Relaxed structures: AuNiBi2

Films of AuNiBi2 with (10-10) faces were cut to different thicknesses. Each has the bulk's composition, and bare surfaces. The in-plane lattice was held at the bulk's, and all atoms relaxed.

AuNiBi2 (P-3m1), relaxed in r2SCAN+rVV10:
{"group": "P-3m1", "cell": {"a": 4.339, "c": 5.417}, "sites": [["Au", "1b", 0, 0, 0.5], ["Bi", "2d", "1/3", "2/3", 0.2117], ["Ni", "1a", 0, 0, 0]]}

The (10-10) surface of AuNiBi2 (P-3m1), 3.8 Å film, relaxed in r2SCAN:
4
Lattice="4.3624 0 0 0 5.4506 0 0 0 15.5043" pbc="T T F"
Bi 0 1.137 6.687
Ni 2.181 0 7.752
Au 2.181 2.725 7.752
Bi 0 4.313 8.817

The (10-10) surface of AuNiBi2 (P-3m1), 3.8 Å film, relaxed in PBEsol:
4
Lattice="4.3399 0 0 0 5.3752 0 0 0 15.5043" pbc="T T F"
Bi 0 1.132 6.688
Ni 2.17 0 7.752
Au 2.17 2.688 7.752
Bi 0 4.243 8.816

The (10-10) surface of AuNiBi2 (P-3m1), 3.8 Å film, relaxed in r2SCAN+rVV10:
4
Lattice="4.3392 0 0 0 5.4171 0 0 0 15.5043" pbc="T T F"
Bi 0 1.13 6.681
Ni 2.17 0 7.752
Au 2.17 2.709 7.752
Bi 0 4.287 8.823

The (10-10) surface of AuNiBi2 (P-3m1), 7.5 Å film, relaxed in r2SCAN:
8
Lattice="4.3624 0 0 0 5.4506 0 0 0 19.2608" pbc="T T F"
Bi 0 1.175 6.573
Au 2.181 2.821 7.644
Ni 2.181 0.161 7.847
Bi 0 4.325 8.771
Bi 2.181 1.125 10.49
Ni 0 5.29 11.414
Au 0 2.63 11.617
Bi 2.181 4.276 12.688

The (10-10) surface of AuNiBi2 (P-3m1), 7.5 Å film, relaxed in PBEsol:
8
Lattice="4.3399 0 0 0 5.3752 0 0 0 19.2608" pbc="T T F"
Bi 0 1.143 6.612
Au 2.17 2.765 7.666
Ni 2.17 0.119 7.854
Bi 0 4.218 8.835
Bi 2.17 1.157 10.426
Ni 0 5.256 11.407
Au 0 2.61 11.595
Bi 2.17 4.233 12.649

The (10-10) surface of AuNiBi2 (P-3m1), 7.5 Å film, relaxed in r2SCAN+rVV10:
8
Lattice="4.3392 0 0 0 5.4171 0 0 0 19.2608" pbc="T T F"
Bi 0 1.155 6.58
Au 2.17 2.79 7.661
Ni 2.17 0.138 7.856
Bi 0 4.279 8.797
Bi 2.17 1.139 10.464
Ni 0 5.279 11.405
Au 0 2.627 11.599
Bi 2.17 4.263 12.681

The (10-10) surface of AuNiBi2 (P-3m1), 11.3 Å film, relaxed in r2SCAN:
12
Lattice="4.3624 0 0 0 5.4506 0 0 0 23.0173" pbc="T T F"
Bi 0 1.17 6.607
Au 2.181 2.876 7.611
Ni 2.181 0.198 7.844
Bi 0 4.339 8.835
Bi 2.181 1.185 10.349
Ni 0 0 11.509
Au 0 2.725 11.509
Bi 2.181 4.265 12.668
Bi 0 1.112 14.183
Ni 2.181 5.253 15.174
Au 2.181 2.574 15.406
Bi 0 4.281 16.411

The (10-10) surface of AuNiBi2 (P-3m1), 11.3 Å film, relaxed in PBEsol:
12
Lattice="4.3399 0 0 0 5.3752 0 0 0 23.0173" pbc="T T F"
Bi 0 1.15 6.655
Au 2.17 2.816 7.65
Ni 2.17 0.154 7.861
Bi 0 4.241 8.895
Bi 2.17 1.178 10.331
Ni 0 0 11.509
Au 0 2.688 11.509
Bi 2.17 4.198 12.686
Bi 0 1.135 14.122
Ni 2.17 5.221 15.156
Au 2.17 2.559 15.367
Bi 0 4.225 16.362

The (10-10) surface of AuNiBi2 (P-3m1), 11.3 Å film, relaxed in r2SCAN+rVV10:
12
Lattice="4.3392 0 0 0 5.4171 0 0 0 23.0173" pbc="T T F"
Bi 0 1.149 6.625
Au 2.17 2.845 7.638
Ni 2.17 0.175 7.862
Bi 0 4.295 8.869
Bi 2.17 1.181 10.345
Ni 0 0 11.509
Au 0 2.709 11.509
Bi 2.17 4.236 12.672
Bi 0 1.122 14.149
Ni 2.17 5.242 15.155
Au 2.17 2.572 15.38
Bi 0 4.268 16.393

The (10-10) surface of AuNiBi2 (P-3m1), 15.0 Å film, relaxed in r2SCAN:
16
Lattice="4.3624 0 0 0 5.4506 0 0 0 26.7738" pbc="T T F"
Bi 0 1.208 6.596
Au 2.181 2.894 7.617
Ni 2.181 0.213 7.839
Bi 0 4.363 8.837
Bi 2.181 1.208 10.336
Ni 0 0.055 11.52
Au 0 2.784 11.471
Bi 2.181 4.3 12.709
Bi 0 1.151 14.065
Au 2.181 2.667 15.302
Ni 2.181 5.396 15.254
Bi 0 4.242 16.438
Bi 2.181 1.088 17.937
Ni 0 5.238 18.935
Au 0 2.557 19.157
Bi 2.181 4.242 20.178

The (10-10) surface of AuNiBi2 (P-3m1), 15.0 Å film, relaxed in PBEsol:
16
Lattice="4.3399 0 0 0 5.3752 0 0 0 26.7738" pbc="T T F"
Bi 0 1.175 6.653
Au 2.17 2.826 7.661
Ni 2.17 0.161 7.862
Bi 0 4.259 8.902
Bi 2.17 1.195 10.33
Ni 0 0.038 11.522
Au 0 2.727 11.494
Bi 2.17 4.229 12.723
Bi 0 1.146 14.051
Au 2.17 2.648 15.28
Ni 2.17 5.337 15.252
Bi 0 4.18 16.444
Bi 2.17 1.116 17.872
Ni 0 5.214 18.912
Au 0 2.549 19.113
Bi 2.17 4.201 20.121

The (10-10) surface of AuNiBi2 (P-3m1), 15.0 Å film, relaxed in r2SCAN+rVV10:
16
Lattice="4.3392 0 0 0 5.4171 0 0 0 26.7738" pbc="T T F"
Bi 0 1.185 6.625
Au 2.17 2.859 7.653
Ni 2.17 0.186 7.867
Bi 0 4.316 8.88
Bi 2.17 1.202 10.343
Ni 0 0.046 11.526
Au 0 2.757 11.487
Bi 2.17 4.269 12.718
Bi 0 1.148 14.056
Ni 2.17 5.371 15.248
Au 2.17 2.66 15.286
Bi 0 4.215 16.431
Bi 2.17 1.101 17.894
Ni 0 5.231 18.907
Au 0 2.558 19.121
Bi 2.17 4.232 20.149
